Relaxed structures from a DFT study of an O vacancy near the interface of SiO2 on GaN(1-100)

They can include metastable forms and reference structures, such as a clean host or a free molecule. Learned potentials proposed many of the starting structures, and made any amorphous part.

A reaction's end (Ga80H5N80O69Si35, charge +1), relaxed in HSE06:
269
Lattice="12.7344 0 0 0 10.3688 0 -0.7418 0.9081 25.2844" pbc="T T T"
N 10.896 4.705 0.421
Ga 10.907 2.73 0.597
N 4.578 4.841 0.642
Ga 1.394 8.049 0.608
N 1.463 10.038 0.603
Ga 1.406 2.797 0.689
N 7.715 4.618 0.707
N 1.399 4.751 0.675
Ga 10.935 7.937 0.654
Ga 7.739 8.021 0.704
N 10.852 9.892 0.652
Ga 4.595 2.881 0.808
Ga 4.552 8.061 0.809
N 4.622 10.016 0.833
Ga 7.733 2.701 0.944
N 7.698 9.989 0.911
Ga 12.521 0.243 1.5
Ga 9.341 5.368 1.549
Ga 12.486 5.428 1.473
N 12.513 2.192 1.576
Ga 2.969 5.484 1.601
N 9.345 7.316 1.63
N 12.552 7.381 1.59
Ga 9.347 0.216 1.726
Ga 2.986 0.286 1.695
N 2.983 2.237 1.688
N 9.405 2.161 1.727
Ga 6.172 5.43 1.662
N 2.921 7.426 1.676
N 6.159 7.373 1.692
Ga 6.148 0.272 1.84
N 6.115 2.211 1.837
Ga 12.512 2.829 3.415
N 2.973 4.816 3.441
N 9.35 4.781 3.423
N 12.507 4.793 3.353
Ga 12.534 8.013 3.425
N 12.529 9.978 3.379
Ga 9.373 2.828 3.52
Ga 2.968 2.86 3.505
N 6.154 4.807 3.501
Ga 2.943 8.031 3.503
Ga 6.159 8.006 3.526
Ga 9.353 7.977 3.467
N 9.353 9.936 3.53
N 2.967 9.989 3.504
Ga 6.151 2.858 3.609
N 6.15 9.956 3.615
Ga 1.354 5.436 4.34
Ga 10.949 5.427 4.344
Ga 10.964 0.23 4.381
Ga 1.354 0.257 4.372
N 1.358 2.213 4.382
N 7.777 2.195 4.449
N 10.963 2.188 4.411
Ga 4.548 5.45 4.403
Ga 7.77 5.429 4.391
N 1.357 7.388 4.416
N 4.54 7.395 4.43
N 7.765 7.374 4.424
N 10.959 7.377 4.391
Ga 7.771 0.235 4.455
Ga 4.541 0.254 4.459
N 4.539 2.209 4.461
Ga 1.365 2.845 6.215
Ga 10.942 2.84 6.231
N 1.367 4.802 6.197
N 4.56 4.805 6.245
N 7.761 4.796 6.236
N 10.941 4.797 6.201
Ga 1.373 8.028 6.248
Ga 10.957 8.019 6.23
N 1.37 9.984 6.219
N 10.952 9.974 6.229
Ga 7.769 2.842 6.267
Ga 4.555 2.851 6.271
Ga 4.548 8.027 6.266
Ga 7.759 8.02 6.256
N 4.547 9.978 6.281
N 7.76 9.972 6.283
N 2.952 2.207 7.148
Ga 2.953 5.442 7.138
Ga 9.359 5.434 7.143
Ga 12.522 5.438 7.143
N 6.166 2.207 7.165
N 9.358 2.204 7.184
N 12.52 2.204 7.153
Ga 6.164 5.439 7.151
N -0.197 7.391 7.204
N 2.954 7.395 7.207
N 6.149 7.39 7.173
N 9.366 7.386 7.158
Ga -0.204 10.617 7.156
Ga 2.95 10.62 7.161
Ga 6.152 10.618 7.163
Ga 9.364 10.617 7.157
Ga 2.964 2.848 8.961
Ga 9.344 2.85 9.014
Ga -0.225 2.854 8.967
Ga 6.171 2.857 8.983
N -0.213 4.812 8.995
N 2.958 4.807 8.98
N 6.166 4.811 9
N 9.355 4.8 8.988
Ga -0.183 8.032 9.046
Ga 6.147 8.03 9.003
Ga 9.37 8.035 8.98
N -0.201 9.98 8.998
N 2.959 9.983 8.999
N 6.146 9.979 8.994
N 9.353 9.99 8.999
Ga 2.959 8.039 9.051
N 1.367 2.187 9.847
N 4.573 2.195 9.861
N 10.938 2.22 9.94
Ga 7.774 5.426 9.918
Ga 10.927 5.434 9.931
Ga 1.381 5.472 9.912
Ga 4.552 5.454 9.888
N 7.767 7.381 9.869
N 10.952 7.389 9.949
Ga 1.383 10.593 9.936
Ga 4.552 10.603 9.911
Ga 7.737 10.642 9.879
Ga 10.949 10.63 9.906
N 7.741 2.229 9.957
N 4.551 7.405 9.989
N 1.403 7.418 10.08
Ga 1.358 2.889 11.602
Ga 4.58 2.863 11.64
Ga 7.78 8.065 11.647
N 1.358 4.848 11.727
N 4.568 4.817 11.702
N 4.528 9.98 11.749
N 7.717 10.01 11.691
N 10.955 9.988 11.733
Ga 7.72 2.86 11.808
Ga 10.938 2.873 11.765
N 7.8 4.801 11.778
N 10.895 4.82 11.786
Ga 4.584 8.038 11.833
Ga 10.95 8.041 11.758
N 1.399 9.961 11.781
Ga 1.399 8.031 11.983
N 2.954 2.278 12.492
N -0.155 2.192 12.625
N 9.341 2.175 12.643
Ga 6.173 5.413 12.616
N 6.253 7.366 12.623
Ga 9.328 10.611 12.596
Ga -0.237 5.414 12.696
N 9.327 7.45 12.656
Ga -0.2 10.579 12.706
Ga 6.133 10.576 12.686
Ga 2.964 10.665 12.737
N 6.088 2.182 12.754
Ga 2.978 5.26 12.789
Ga 9.342 5.465 12.804
N -0.242 7.359 12.883
N 3.099 7.326 13.132
H 9.37 2.458 13.622
Si 2.895 3.133 14.016
Si 0.035 2.871 14.228
O -0.225 4.446 14.241
O 6.102 4.498 14.185
O 6.061 9.556 14.211
O 9.178 9.8 14.194
H 2.921 10.386 14.236
Si 5.777 2.947 14.332
Si 6.395 7.996 14.261
Si 9.238 8.208 14.259
O -0.2 9.632 14.276
Si 12.165 8.094 14.489
O 9.452 5.054 14.582
O 1.558 2.628 14.77
O 4.226 2.731 14.809
Si 3.67 7.514 14.795
O 7.845 7.639 14.899
O 10.629 7.781 14.942
O 5.223 7.123 14.984
O 11.738 1.964 15.064
H 2.654 5.465 15.354
O 6.542 2.166 15.488
O 0.21 7.366 15.71
O 3.536 8.834 15.707
O 2.936 6.277 15.824
Si 9.348 4.702 16.144
O 7.897 4.097 16.476
Si 11.378 2.3 16.598
O 10.399 3.549 16.566
Si 7.238 2.695 16.843
O 8.208 1.462 17.136
O 0.025 2.698 17.319
O 9.565 5.851 17.255
Si 0.079 7.546 17.331
Si 3.864 9.128 17.298
O 10.748 1.025 17.353
Si 2.79 6.334 17.596
O 0.389 9.106 17.577
O 2.765 10.244 17.67
O 1.237 6.52 17.866
O 3.654 7.625 17.912
O 5.259 9.577 17.986
O 6.314 2.986 18.12
O 11.487 7.205 18.139
Si 9.35 1.078 18.173
O 3.404 5 18.193
Si 1.409 9.926 18.506
Si 10.103 6.511 18.618
O 9.026 10.039 18.811
Si 0.417 2.441 18.861
O 0.766 0.888 19.093
O 8.963 7.527 19.119
O 1.673 3.348 19.16
O 9.436 2.254 19.282
Si 3.105 3.939 19.424
O 4.19 2.773 19.471
Si 5.781 2.537 19.568
Si 5.631 9.816 19.587
O 1.851 8.91 19.653
O 6.069 0.98 19.807
O 11.961 2.911 19.814
Si 8.56 8.9 19.838
O 10.424 5.596 19.934
O 6.937 8.947 20.016
Si 10.573 2.387 20.433
O 4.303 9.544 20.492
O 6.435 3.365 20.795
O 3.081 4.67 20.842
Si 2.918 8.75 20.844
O 3.338 7.213 20.919
O 10.839 0.901 20.957
O 8.153 5.335 21.151
O 5.459 5.749 21.22
O 9.41 9.085 21.216
Si 9.752 5.081 21.329
O 10.056 3.494 21.476
Si 6.702 4.761 21.567
Si 3.875 5.861 21.559
O 12.051 9 21.775
Si 10.694 9.905 21.805
O 2.049 9.16 22.121
O 10.337 5.759 22.71
Si 0.574 9.303 22.792
O 3.476 5.79 23.128
O 0.317 10.887 23.113
O 6.721 4.681 23.185
O 10.52 10.422 23.316
O 8.21 11.046 23.835
O 2.631 0.892 23.851
O 5.427 11.076 23.896
O 8.274 6.615 23.956
Si 9.879 6.465 24.111
O 5.629 6.813 24.124
O 0.559 8.444 24.151
Si 9.742 1.036 24.296
Si 1.099 1.294 24.267
Si 6.906 5.863 24.265
O 10.091 2.597 24.371
O 0.792 2.855 24.371
Si 4.042 6.623 24.385
O 10.449 7.919 24.376
Si 4.03 1.305 24.509
O 3.483 8.101 24.526
H 7.032 8.729 24.474
Si 6.859 1.171 24.554
O 4.072 2.898 24.551
O 6.948 2.742 24.669
H 0.689 5.995 24.995
